Relaxed point defects in HoY3Fe4Ge8O28 (P1)

Each is one defect in a periodic cell, named by the atoms that it adds and removes. Nearby atoms may have rearranged, and its site needn't be the most stable one. Unless it was free, the lattice is the bulk crystal's, which may come from another functional.

One interstitial Si atom (Fe8Ge16Ho2O56SiY6, net moment 2 μB), relaxed in r2SCAN+U with the lattice free:
89
Lattice="-4.9611 -0.0188 9.7198 -6.8446 8.7604 -0.0588 -6.6048 -8.5758 0.0962" pbc="T T T"
Fe -10.043 -0.671 0.036
Y -6.826 3.806 0.016
Fe -10.047 -3.944 0.157
Ho -13.352 0.149 0.194
O -4.589 0.568 0.894
O -4.664 3.406 1.021
O -8.566 4.752 1.029
O -4.66 -5.33 1.095
O -8.179 -3.763 1.102
O -1.597 -1.042 1.128
O -8.343 -0.817 1.063
O -11.2 0.605 1.119
O -3.911 -2.581 1.225
O -7.112 -6.796 1.341
O -10.426 -2.353 1.338
O -7.335 2.012 1.273
O -6.418 6.049 1.769
Ge -4.343 1.945 1.947
Ge -8.208 6.229 1.912
Ge -8.094 -2.271 1.998
Ge -11.2 2.076 2.105
O -6.367 -1.888 2.379
Ge -4.719 -2.496 2.746
Ge -11.486 -2.449 2.771
O -9.448 -6.482 2.942
Ge -7.94 2.047 2.894
Ge -7.661 -6.784 2.992
O -9.693 2.432 2.991
O -5.458 1.756 3.305
O -12.293 1.999 3.485
O -8.826 6.204 3.535
O -8.757 -2.373 3.591
O -11.188 -3.863 3.743
O -4.295 -1.08 3.715
O -11.297 -1.02 3.745
Fe -5.988 -0.11 3.666
O -11.511 4.851 3.704
O -7.456 -5.258 3.84
O -7.856 0.519 3.775
O -14.425 0.501 3.867
O -7.52 3.429 3.875
Y -9.412 4.387 4.645
Y -9.191 -4.228 4.734
Fe -5.711 3.299 4.672
Fe -12.633 0.23 4.816
Fe -12.685 3.656 4.815
Y -9.39 -0.689 4.903
Y -9.311 7.972 4.948
O -10.636 -5.476 5.926
O -7.095 -3.887 5.901
O -13.853 -1.29 5.939
O -10.905 0.497 5.909
O -11.049 3.53 5.86
O -7.081 -1.081 6.075
O -9.877 6.179 6.106
O -9.644 -2.506 6.164
O -4.587 0.279 6.2
O -12.996 1.995 6.232
O -6.622 1.998 6.399
O -7.709 4.414 6.359
O -15.561 1.408 6.702
Ge -10.931 2.021 6.752
Ge -6.265 0.306 6.852
O -9.096 2.171 6.881
Ge -10.377 -6.822 6.972
Ge -6.919 -2.641 7.089
Ge -13.667 -2.546 7.096
Si -7.741 2.961 7.181
O -12.074 -3.098 7.557
Ge -14.053 1.854 7.632
Ge -10.425 6.154 7.741
Ge -10.342 -2.608 7.758
O -12.205 5.998 7.866
O -7.992 -2.566 8.446
O -11.42 2.009 8.426
O -6.604 0.045 8.502
O -11.008 -6.835 8.566
O -10.021 -4.092 8.641
O -14.52 -2.356 8.614
O -13.793 0.451 8.649
O -14.074 3.307 8.606
O -10.051 4.707 8.637
O -10.344 -1.129 8.654
O -16.745 -0.933 8.73
O -7.312 3.28 8.697
Y -11.708 -5.063 9.694
Fe -8.339 -0.867 9.727
Ho -11.659 0.234 9.717
Fe -8.38 -4.191 9.751
